Relaxed crystal structures

Pt2Al (Pmma), relaxed in r2SCAN:
{"group": "Pmma", "cell": {"a": 16.36, "b": 3.924, "c": 5.462}, "sites": [["Pt", "2a", 0, 0, 0], ["Pt", "2f", 0.25, 0.5, 0.2269], ["Pt", "4i", 0.1564, 0, 0.4476], ["Pt", "4i", 0.1676, 0, 0.9437], ["Pt", "4j", 0.0692, 0.5, 0.702], ["Al", "2c", 0, 0, 0.5], ["Al", "2f", 0.25, 0.5, 0.7056], ["Al", "4j", 0.0913, 0.5, 0.1896]]}
